Relaxed surfaces of Fe4Ni (I4/m)

Miller indices refer to the conventional cell with roughly a = 6.4 Å, c = 2.9 Å. A slab's termination, or an adsorbate's site, needn't be the most stable one. Unless it was free, the lattice is the bulk crystal's, which may come from another functional.

A (121) slab (24 Fe and 6 Ni atoms, net moment 73.1 μB), relaxed in r2SCAN:
30
Lattice="4.7096 0 0 1.3291 6.0915 0 0 0 24.2629" pbc="T T F"
Fe 0.021 0.018 7.079
Fe 2.209 1.218 7.074
Fe 1.71 3.661 7.068
Fe 3.876 4.853 7.074
Ni 4.317 2.445 7.195
Fe 3.438 0.612 9.091
Fe 0.885 1.824 9.097
Fe 3.005 3.063 9.091
Ni 5.174 4.277 9.1
Fe 2.616 5.487 9.084
Ni 0.005 0.009 11.114
Fe 2.159 1.225 11.126
Fe 4.307 2.454 11.113
Fe 1.745 3.663 11.128
Fe 3.886 4.889 11.127
Fe 3.437 0.637 13.137
Ni 0.881 1.853 13.149
Fe 3.039 3.064 13.135
Fe 5.18 4.29 13.135
Fe 2.617 5.5 13.149
Fe 4.711 0.037 15.166
Fe 2.158 1.249 15.172
Fe 4.309 2.466 15.178
Ni 1.751 3.676 15.163
Fe 3.919 4.891 15.172
Ni 2.608 5.508 17.068
Fe 3.387 0.644 17.189
Fe 0.865 1.844 17.184
Fe 3.049 3.101 17.189
Fe 5.215 4.292 17.195

A (100) slab (16 Fe and 4 Ni atoms, net moment 49 μB), relaxed in r2SCAN:
20
Lattice="2.889 0 0 0 6.3394 0 0 0 26.1826" pbc="T T F"
Fe 0 3.952 7.164
Fe 1.444 1.915 7.669
Ni 0 0.02 8.342
Fe 1.444 4.478 8.989
Fe 0 2.553 9.583
Fe 1.444 0.645 10.207
Fe 0 5.088 10.896
Ni 1.444 3.174 11.493
Fe 0 1.271 12.14
Fe 1.444 5.709 12.779
Fe 0 3.8 13.404
Fe 1.444 1.899 14.043
Ni 0 6.335 14.689
Fe 1.444 4.422 15.287
Fe 0 2.525 15.976
Fe 1.444 0.617 16.6
Fe 0 5.031 17.194
Ni 1.444 3.15 17.841
Fe 0 1.255 18.514
Fe 1.444 5.557 19.019

A (310) slab (24 Fe and 6 Ni atoms, net moment 72.7 μB), relaxed in r2SCAN:
30
Lattice="2.889 0 0 1.4445 10.0235 0 0 0 24.1699" pbc="T T F"
Fe 1.444 3.981 7.046
Fe 1.444 0.043 7.069
Fe 2.889 6.015 7.097
Fe 1.444 8.024 7.087
Ni 2.889 2.015 7.189
Fe 1.444 2.013 9.087
Fe 2.889 4.02 9.075
Fe 1.444 6.015 9.066
Ni 2.889 8.017 9.07
Fe 1.444 10.019 9.069
Fe 2.889 2.003 11.097
Ni 1.444 4.014 11.086
Fe 2.889 6.021 11.079
Fe 1.444 8.021 11.091
Fe 2.889 10.016 11.076
Fe 1.444 2.007 13.073
Fe 2.889 4.017 13.094
Fe 1.444 6.011 13.079
Fe 2.889 8.012 13.091
Ni 1.444 10.019 13.084
Fe 2.889 1.997 15.083
Fe 1.444 4.013 15.101
Ni 2.889 6.015 15.1
Fe 1.444 8.018 15.104
Fe 2.889 10.013 15.095
Ni 1.444 1.994 16.981
Fe 2.889 0.028 17.124
Fe 2.889 3.966 17.101
Fe 1.444 6.009 17.083
Fe 2.889 8.018 17.073

A (110) slab (12 Fe and 3 Ni atoms, net moment 36.7 μB), relaxed in r2SCAN with the first 5 atoms held:
15
Lattice="2.889 0 0 1.4445 4.4826 0 0 0 26.6932" pbc="T T F"
Ni 1.444 0 11.553
Fe 2.889 1.796 12.447
Fe 1.444 3.588 13.349
Fe 1.444 0.895 14.239
Fe 2.889 2.686 15.141
Ni 1.444 4.477 7.238
Fe 1.444 1.839 7.875
Fe 2.889 3.576 8.875
Fe 2.889 0.908 9.749
Fe 1.444 2.683 10.66
Ni 2.889 0.004 16.026
Fe 1.444 1.796 16.94
Fe 2.889 3.615 17.831
Fe 2.889 0.939 18.77
Fe 1.444 2.807 19.542

A (101) slab (16 Fe and 4 Ni atoms, net moment 49.2 μB), relaxed in r2SCAN:
20
Lattice="4.7096 0 0 0.443 4.6887 0 0 0 24.1266" pbc="T T F"
Fe 4.446 2.209 7.191
Fe 2.173 1.121 7.648
Ni 4.696 0.024 8.161
Fe 2.969 3.554 8.592
Fe 0.84 2.491 9.202
Fe 3.395 1.384 9.689
Fe 1.264 0.267 10.217
Ni 4.246 3.873 10.765
Fe 2.11 2.78 11.284
Fe 4.679 1.672 11.796
Fe 2.525 0.598 12.33
Fe 0.828 4.179 12.843
Ni 3.401 3.086 13.361
Fe 1.231 2.003 13.91
Fe 3.809 0.886 14.437
Fe 2.097 4.467 14.924
Fe 4.678 3.405 15.534
Ni 2.508 2.245 15.965
Fe 0.321 1.149 16.479
Fe 2.758 0.061 16.936

A (210) slab (64 Fe and 16 Ni atoms, net moment 194.7 μB), relaxed in r2SCAN:
80
Lattice="2.889 0 0 0 28.3506 0 0 0 25.4802" pbc="T T F"
Ni 0 28.342 7.257
Fe 1.444 1.923 7.392
Fe 1.444 16.134 7.479
Fe 0 3.922 7.669
Fe 0 18.132 7.669
Fe 1.444 5.922 7.922
Fe 1.444 20.136 7.952
Fe 0 7.953 8.173
Fe 0 22.161 8.217
Ni 1.444 9.893 8.555
Ni 1.444 24.096 8.613
Fe 0 11.863 8.677
Fe 0 26.075 8.685
Fe 1.444 13.884 8.981
Fe 1.444 28.044 9.107
Fe 0 1.688 9.379
Fe 0 15.869 9.356
Fe 1.444 3.67 9.626
Fe 1.444 17.869 9.632
Ni 0 5.654 9.884
Ni 0 19.851 9.905
Fe 1.444 7.641 10.148
Fe 1.444 21.838 10.188
Fe 0 9.643 10.438
Fe 0 23.828 10.501
Fe 1.444 11.636 10.701
Fe 1.444 25.806 10.764
Fe 0 13.614 10.986
Fe 0 27.775 11.084
Ni 1.444 15.596 11.333
Ni 1.444 1.414 11.362
Fe 0 3.404 11.619
Fe 0 17.587 11.609
Fe 1.444 5.387 11.886
Fe 1.444 19.572 11.903
Fe 0 7.366 12.135
Fe 0 21.551 12.174
Fe 1.444 9.354 12.429
Fe 1.444 23.528 12.503
Ni 0 11.341 12.709
Ni 0 25.515 12.772
Fe 1.444 13.328 12.977
Fe 1.444 27.502 13.052
Fe 0 1.139 13.345
Fe 0 15.305 13.307
Fe 1.444 3.118 13.594
Fe 1.444 17.284 13.577
Fe 0 5.101 13.861
Fe 0 19.269 13.872
Ni 1.444 7.091 14.118
Ni 1.444 21.26 14.147
Fe 0 9.081 14.396
Fe 0 23.242 14.495
Fe 1.444 11.049 14.716
Fe 1.444 25.219 14.779
Fe 0 13.028 14.979
Fe 0 27.213 15.043
Fe 1.444 0.864 15.332
Fe 1.444 15.018 15.292
Ni 0 2.851 15.596
Ni 0 17.005 15.575
Fe 1.444 18.987 15.848
Fe 1.444 4.835 15.854
Fe 0 6.817 16.101
Fe 0 20.987 16.124
Fe 1.444 8.812 16.373
Fe 1.444 22.972 16.499
Fe 0 10.781 16.795
Fe 0 24.992 16.803
Ni 1.444 12.759 16.867
Ni 1.444 26.962 16.926
Fe 0 0.552 17.307
Fe 0 14.695 17.263
Fe 1.444 16.72 17.529
Fe 1.444 2.583 17.558
Fe 0 4.583 17.812
Fe 0 18.724 17.811
Fe 1.444 20.722 18.001
Fe 1.444 6.582 18.088
Ni 0 8.514 18.224

A (231) slab (56 Fe and 14 Ni atoms, net moment 171.1 μB), relaxed in r2SCAN:
70
Lattice="4.7096 0 0 -0.2792 16.4135 0 0 0 24.6536" pbc="T T F"
Ni 0.155 0.068 7.265
Fe 0.224 7.078 7.446
Fe 2.396 15.368 7.449
Fe 2.688 5.922 7.721
Fe 0.201 14.148 7.703
Fe 0.492 4.704 7.982
Fe 2.709 12.941 7.976
Fe 3.023 3.513 8.25
Fe 0.549 11.747 8.267
Ni 0.895 2.372 8.621
Ni 3.134 10.61 8.652
Fe 3.459 1.168 8.839
Fe 0.994 9.346 8.78
Fe 3.497 8.215 9.064
Fe 1.335 0.001 9.224
Fe 1.377 6.999 9.47
Fe 3.609 15.218 9.49
Fe 3.929 5.818 9.76
Fe 1.459 14.026 9.791
Ni 1.783 4.626 10.075
Ni 4.005 12.843 10.075
Fe 4.323 3.446 10.356
Fe 1.83 11.659 10.36
Fe 4.411 10.452 10.649
Fe 2.193 2.255 10.674
Fe 2.245 9.277 10.941
Fe 0.041 1.083 11.004
Fe 0.085 8.1 11.239
Fe 2.338 16.307 11.314
Ni 2.655 6.908 11.558
Ni 0.177 15.122 11.599
Fe 0.503 5.737 11.87
Fe 2.728 13.947 11.897
Fe 3.072 4.544 12.188
Fe 0.575 12.755 12.196
Fe 0.915 3.373 12.465
Fe 3.133 11.575 12.457
Fe 3.484 2.179 12.784
Fe 0.98 10.383 12.757
Ni 1.332 1.008 13.096
Ni 3.532 9.208 13.054
Fe 1.37 8.023 13.34
Fe 3.623 16.23 13.415
Fe 3.946 6.833 13.649
Fe 1.463 15.053 13.712
Fe 1.794 5.662 13.98
Fe 4.007 13.878 14.004
Fe 4.374 4.47 14.297
Fe 1.879 12.671 14.294
Ni 2.205 3.29 14.579
Ni 4.412 11.487 14.578
Fe 0.058 2.098 14.893
Fe 2.25 10.304 14.863
Fe 2.61 0.917 15.183
Fe 0.099 9.112 15.163
Fe 2.652 7.916 15.43
Fe 0.211 16.115 15.59
Fe 0.528 6.748 15.814
Fe 2.715 14.984 15.874
Ni 3.092 5.545 16.033
Ni 0.574 13.72 16.002
Fe 0.964 4.403 16.404
Fe 3.159 12.583 16.387
Fe 3.495 3.213 16.672
Fe 1 11.389 16.678
Fe 1.3 1.994 16.933
Fe 3.508 10.182 16.951
Fe 3.764 0.838 17.208
Fe 1.312 8.962 17.205
Ni 3.833 7.848 17.389

A (431) slab (36 Fe and 9 Ni atoms, net moment 110.8 μB), relaxed in r2SCAN:
45
Lattice="4.7096 0 0 1.6083 10.6169 0 0 0 23.4337" pbc="T T F"
Fe 2.605 0.385 7.132
Fe 5.199 4.643 7.107
Fe 1.762 6.815 7.097
Fe 3.968 2.497 7.244
Ni 3.021 8.893 7.254
Ni 0.459 0.576 8.168
Fe 1.697 2.728 8.189
Fe 2.943 4.877 8.157
Fe 4.216 6.997 8.157
Fe 5.512 9.109 8.158
Fe 3.019 1.02 9.373
Ni 4.231 3.225 9.45
Fe 0.825 5.276 9.387
Fe 2.09 7.388 9.391
Fe 3.379 9.511 9.42
Fe 0.846 1.39 10.518
Fe 5.917 9.877 10.546
Fe 2.091 3.517 10.559
Ni 3.379 5.626 10.556
Fe 4.654 7.749 10.551
Fe 3.416 1.755 11.681
Fe 1.223 5.994 11.71
Ni 2.494 8.124 11.717
Fe 3.766 10.255 11.723
Fe 4.674 3.876 11.753
Ni 0.002 0.005 12.878
Fe 1.29 2.115 12.875
Fe 2.534 4.241 12.915
Fe 3.781 6.371 12.887
Fe 5.045 8.5 12.883
Fe 2.555 0.355 14.047
Ni 3.859 2.407 13.984
Fe 1.609 6.737 14.014
Fe 2.899 8.86 14.043
Fe 5.071 4.612 14.06
Fe 1.683 2.903 15.244
Fe 0.438 0.754 15.277
Ni 2.921 5.055 15.265
Fe 4.186 7.139 15.275
Fe 5.482 9.251 15.276
Fe 4.122 3.134 16.19
Ni 1.968 7.355 16.179
Fe 2.891 0.989 16.326
Fe 5.485 5.247 16.302
Fe 3.227 9.433 16.337

A (312) slab (36 Fe and 9 Ni atoms, net moment 110.8 μB), relaxed in r2SCAN:
45
Lattice="4.7096 0 0 -1.7722 10.5176 0 0 0 23.5193" pbc="T T F"
Fe 1.774 0.979 7.134
Fe -0.752 5.081 7.106
Fe 2.657 7.226 7.162
Fe 1.218 9.311 7.164
Ni 0.511 3.014 7.265
Fe 4.24 0.71 8.193
Fe 2.997 2.838 8.198
Fe 1.707 4.923 8.173
Fe 0.378 7.008 8.198
Ni -0.94 9.137 8.253
Fe 2.143 0.364 9.405
Fe 0.846 2.445 9.444
Fe 2.958 6.667 9.426
Fe 1.64 8.765 9.413
Ni -0.462 4.588 9.453
Ni 4.702 0.013 10.584
Fe 3.407 2.122 10.59
Fe 2.105 4.222 10.583
Fe 0.82 6.324 10.587
Fe -0.486 8.424 10.591
Fe 0.783 10.188 11.744
Fe 1.269 1.767 11.776
Fe -0.03 3.869 11.769
Ni 3.38 5.978 11.76
Fe 2.081 8.086 11.75
Ni 3.831 1.425 12.935
Fe 2.538 3.532 12.928
Fe 1.231 5.631 12.933
Fe -0.054 7.734 12.936
Fe -1.356 9.833 12.93
Fe 1.68 1.074 14.114
Fe 0.411 3.191 14.107
Fe 3.803 5.289 14.094
Ni 2.514 7.368 14.066
Fe 1.205 9.51 14.076
Fe 4.294 0.728 15.326
Ni 2.991 2.818 15.266
Fe 1.673 4.947 15.321
Fe 0.345 7.033 15.346
Fe -0.946 9.118 15.321
Ni 1.541 8.941 16.254
Fe 2.05 0.459 16.386
Fe 0.833 2.645 16.356
Fe -0.605 4.729 16.357
Fe 2.803 6.874 16.413

A (001) slab (32 Fe and 8 Ni atoms, net moment 97.2 μB), relaxed in r2SCAN:
40
Lattice="6.3394 0 0 0 6.3394 0 0 0 24.2515" pbc="T T F"
Fe 2.434 1.185 7.12
Fe 5.155 2.434 7.12
Fe 1.185 3.905 7.12
Fe 3.905 5.155 7.12
Ni 0 0 7.264
Fe 4.412 0.659 8.532
Fe 0.659 1.927 8.532
Ni 3.17 3.17 8.488
Fe 5.681 4.412 8.532
Fe 1.927 5.681 8.532
Ni 0 0 9.998
Fe 2.53 1.271 9.977
Fe 5.069 2.53 9.977
Fe 1.271 3.809 9.977
Fe 3.809 5.069 9.977
Fe 4.431 0.638 11.407
Fe 0.638 1.908 11.407
Ni 3.17 3.17 11.414
Fe 5.701 4.431 11.407
Fe 1.908 5.701 11.407
Ni 0 0 12.838
Fe 2.531 1.262 12.845
Fe 5.078 2.531 12.845
Fe 1.262 3.808 12.845
Fe 3.808 5.078 12.845
Fe 4.441 0.639 14.274
Fe 0.639 1.899 14.274
Ni 3.17 3.17 14.253
Fe 5.7 4.441 14.274
Fe 1.899 5.7 14.274
Fe 2.511 1.243 15.72
Fe 5.097 2.511 15.72
Fe 1.243 3.828 15.72
Fe 3.828 5.097 15.72
Ni 0 0 15.763
Ni 3.17 3.17 16.988
Fe 4.354 0.736 17.132
Fe 0.736 1.985 17.132
Fe 5.604 4.354 17.132
Fe 1.985 5.604 17.132
